Relaxed structures: TlOCl

In TlOCl, a fraction x of the Tl atoms was replaced by Ga. Every composition used one cell of 12 atoms with 4 of these sites, and the atoms and the lattice relaxed.

TlOCl (Pmmn), relaxed in r2SCAN+D3(BJ) (our DFT code):
{"group": "Pmmn", "origin": 2, "cell": {"a": 3.686, "b": 4.208, "c": 8.158}, "sites": [["Cl", "2b", 0.25, 0.75, 0.3561], ["O", "2b", 0.25, 0.75, 0.955], ["Tl", "2a", 0.25, 0.25, 0.8693]]}

TlOCl (Pmmn), relaxed in LDA (VASP):
{"group": "Pmmn", "origin": 2, "cell": {"a": 3.642, "b": 4.2, "c": 7.832}, "sites": [["Cl", "2b", 0.25, 0.75, 0.3683], ["O", "2b", 0.25, 0.75, 0.9547], ["Tl", "2a", 0.25, 0.25, 0.8649]]}

TlOCl (Pmmn), relaxed in SCAN+rVV10 (VASP):
{"group": "Pmmn", "origin": 2, "cell": {"a": 3.682, "b": 4.21, "c": 8.078}, "sites": [["Cl", "2b", 0.25, 0.75, 0.3592], ["O", "2b", 0.25, 0.75, 0.954], ["Tl", "2a", 0.25, 0.25, 0.8679]]}

TlOCl (Pmmn), relaxed in r2SCAN+D4 (our DFT code):
{"group": "Pmmn", "origin": 2, "cell": {"a": 3.688, "b": 4.209, "c": 8.207}, "sites": [["Cl", "2b", 0.25, 0.75, 0.3542], ["O", "2b", 0.25, 0.75, 0.9552], ["Tl", "2a", 0.25, 0.25, 0.87]]}

Tl3GaO4Cl4 (Fmm2), relaxed in rVV10 (our DFT code):
{"group": "Fmm2", "cell": {"a": 7.363, "b": 8.199, "c": 16.182}, "sites": [["Cl", "8c", 0, 0.2486, 0.6841], ["Cl", "8d", 0.2177, 0, 0.8263], ["Ga", "4a", 0, 0, 0.9465], ["O", "8c", 0, 0.2406, 0.9711], ["O", "8d", 0.23, 0, 0.0175], ["Tl", "4a", 0, 0, 0.4214], ["Tl", "8b", 0.25, 0.25, 0.0671]]}

Tl3GaO4Cl4 (Fmm2), relaxed in SCAN+rVV10 (VASP):
{"group": "Fmm2", "cell": {"a": 7.221, "b": 8.039, "c": 16.231}, "sites": [["Cl", "8c", 0, 0.2444, 0.6792], ["Cl", "8d", 0.2174, 0, 0.8311], ["Ga", "4a", 0, 0, 0.9473], ["O", "8c", 0, 0.2427, 0.9711], ["O", "8d", 0.2263, 0, 0.018], ["Tl", "4a", 0, 0, 0.4238], ["Tl", "8b", 0.25, 0.25, 0.0652]]}

Tl3GaO4Cl4 (Fmm2), relaxed in r2SCAN+D4 (our DFT code):
{"group": "Fmm2", "cell": {"a": 7.227, "b": 8.053, "c": 16.442}, "sites": [["Cl", "8c", 0, 0.242, 0.677], ["Cl", "8d", 0.2174, 0, 0.833], ["Ga", "4a", 0, 0, 0.9487], ["O", "8c", 0, 0.2429, 0.9716], ["O", "8d", 0.2258, 0, 0.0178], ["Tl", "4a", 0, 0, 0.4244], ["Tl", "8b", 0.25, 0.25, 0.064]]}

Tl3GaO4Cl4 (Fmm2), relaxed in HSE06+D3(BJ) (our DFT code):
{"group": "Fmm2", "cell": {"a": 7.215, "b": 7.935, "c": 16.088}, "sites": [["Cl", "8c", 0, 0.2444, 0.6791], ["Cl", "8d", 0.2174, 0, 0.8305], ["Ga", "4a", 0, 0, 0.9484], ["O", "8c", 0, 0.2462, 0.9713], ["O", "8d", 0.2235, 0, 0.0189], ["Tl", "4a", 0, 0, 0.4212], ["Tl", "8b", 0.25, 0.25, 0.0655]]}

TlGaO2Cl2 (C2/c), relaxed in rVV10 (our DFT code):
{"group": "C2/c", "cell": {"a": 7.246, "b": 16.116, "c": 5.3, "beta": 131.94}, "sites": [["Cl", "8f", 0.2214, 0.1725, 0.2617], ["Ga", "4e", 0, 0.0488, 0.25], ["O", "8f", 0.2239, 0.0239, 0.7351], ["Tl", "4e", 0, 0.4212, 0.75]]}

TlGaO2Cl2 (C2/c), relaxed in LDA (VASP):
{"group": "C2/c", "cell": {"a": 6.993, "b": 15.723, "c": 5.178, "beta": 131.35}, "sites": [["Cl", "8f", 0.2232, 0.1715, 0.2653], ["Ga", "4e", 0, 0.0494, 0.25], ["O", "8f", 0.225, 0.0238, 0.7339], ["Tl", "4e", 0, 0.4239, 0.75]]}

TlGaO2Cl2 (C2/c), relaxed in SCAN+rVV10 (VASP):
{"group": "C2/c", "cell": {"a": 7.097, "b": 16.059, "c": 5.208, "beta": 131.75}, "sites": [["Cl", "8f", 0.2246, 0.1688, 0.2668], ["Ga", "4e", 0, 0.0481, 0.25], ["O", "8f", 0.2229, 0.0243, 0.7366], ["Tl", "4e", 0, 0.4238, 0.75]]}

TlGaO2Cl2 (C2/c), relaxed in r2SCAN+D4 (our DFT code):
{"group": "C2/c", "cell": {"a": 7.119, "b": 16.266, "c": 5.204, "beta": 131.88}, "sites": [["Cl", "8f", 0.2249, 0.1668, 0.2683], ["Ga", "4e", 0, 0.0467, 0.25], ["O", "8f", 0.2226, 0.0241, 0.7372], ["Tl", "4e", 0, 0.424, 0.75]]}

TlGaO2Cl2 (C2/c), relaxed in HSE06+D3(BJ) (our DFT code):
{"group": "C2/c", "cell": {"a": 7.109, "b": 15.993, "c": 5.174, "beta": 132.36}, "sites": [["Cl", "8f", 0.2235, 0.1688, 0.2655], ["Ga", "4e", 0, 0.0467, 0.25], ["O", "8f", 0.2237, 0.0248, 0.7421], ["Tl", "4e", 0, 0.4208, 0.75]]}

TlGa3O4Cl4 (Fmm2), relaxed in rVV10 (our DFT code):
{"group": "Fmm2", "cell": {"a": 6.942, "b": 7.665, "c": 16.045}, "sites": [["Cl", "8c", 0, 0.2455, 0.8341], ["Cl", "8d", 0.2147, 0, 0.6748], ["Ga", "4a", 0, 0, 0.5465], ["Ga", "8b", 0.25, 0.25, 0.4387], ["O", "8c", 0, 0.2435, 0.5187], ["O", "8d", 0.2369, 0, 0.4707], ["Tl", "4a", 0, 0, 0.0794]]}

TlGa3O4Cl4 (Fmm2), relaxed in SCAN+rVV10 (VASP):
{"group": "Fmm2", "cell": {"a": 6.777, "b": 7.577, "c": 15.94}, "sites": [["Cl", "8c", 0, 0.2456, 0.8367], ["Cl", "8d", 0.2162, 0, 0.6718], ["Ga", "4a", 0, 0, 0.5465], ["Ga", "8b", 0.25, 0.25, 0.4405], ["O", "8c", 0, 0.2433, 0.5187], ["O", "8d", 0.2367, 0, 0.4709], ["Tl", "4a", 0, 0, 0.0763]]}

TlGa3O4Cl4 (Fmm2), relaxed in r2SCAN+D4 (our DFT code):
{"group": "Fmm2", "cell": {"a": 6.79, "b": 7.57, "c": 16.125}, "sites": [["Cl", "8c", 0, 0.2446, 0.8386], ["Cl", "8d", 0.2157, 0, 0.6699], ["Ga", "4a", 0, 0, 0.5448], ["Ga", "8b", 0.25, 0.25, 0.4413], ["O", "8c", 0, 0.2432, 0.5186], ["O", "8d", 0.2368, 0, 0.4712], ["Tl", "4a", 0, 0, 0.076]]}

TlGa3O4Cl4 (Fmm2), relaxed in HSE06+D3(BJ) (our DFT code):
{"group": "Fmm2", "cell": {"a": 6.769, "b": 7.516, "c": 15.888}, "sites": [["Cl", "8c", 0, 0.2453, 0.8368], ["Cl", "8d", 0.2157, 0, 0.6713], ["Ga", "4a", 0, 0, 0.545], ["Ga", "8b", 0.25, 0.25, 0.4405], ["O", "8c", 0, 0.2448, 0.5191], ["O", "8d", 0.2362, 0, 0.4709], ["Tl", "4a", 0, 0, 0.0776]]}

GaOCl (Pmmn), relaxed in r2SCAN+D3(BJ) (our DFT code):
{"group": "Pmmn", "origin": 2, "cell": {"a": 3.245, "b": 3.727, "c": 7.9}, "sites": [["Cl", "2b", 0.25, 0.75, 0.3265], ["Ga", "2a", 0.25, 0.25, 0.8864], ["O", "2b", 0.25, 0.75, 0.9505]]}

GaOCl (Pmmn), relaxed in rVV10 (our DFT code):
{"group": "Pmmn", "origin": 2, "cell": {"a": 3.32, "b": 3.772, "c": 7.89}, "sites": [["Cl", "2b", 0.25, 0.75, 0.3345], ["Ga", "2a", 0.25, 0.25, 0.8816], ["O", "2b", 0.25, 0.75, 0.9503]]}

GaOCl (Pmmn), relaxed in LDA (VASP):
{"group": "Pmmn", "origin": 2, "cell": {"a": 3.215, "b": 3.718, "c": 7.682}, "sites": [["Cl", "2b", 0.25, 0.75, 0.3345], ["Ga", "2a", 0.25, 0.25, 0.8833], ["O", "2b", 0.25, 0.75, 0.9498]]}

GaOCl (Pmmn), relaxed in SCAN+rVV10 (VASP):
{"group": "Pmmn", "origin": 2, "cell": {"a": 3.245, "b": 3.736, "c": 7.856}, "sites": [["Cl", "2b", 0.25, 0.75, 0.3281], ["Ga", "2a", 0.25, 0.25, 0.8859], ["O", "2b", 0.25, 0.75, 0.9505]]}

GaOCl (Pmmn), relaxed in r2SCAN+D4 (our DFT code):
{"group": "Pmmn", "origin": 2, "cell": {"a": 3.246, "b": 3.726, "c": 7.918}, "sites": [["Cl", "2b", 0.25, 0.75, 0.3258], ["Ga", "2a", 0.25, 0.25, 0.8866], ["O", "2b", 0.25, 0.75, 0.9506]]}

GaOCl (Pmmn), relaxed in HSE06+D3(BJ) (our DFT code):
{"group": "Pmmn", "origin": 2, "cell": {"a": 3.234, "b": 3.713, "c": 7.826}, "sites": [["Cl", "2b", 0.25, 0.75, 0.3286], ["Ga", "2a", 0.25, 0.25, 0.8856], ["O", "2b", 0.25, 0.75, 0.9503]]}
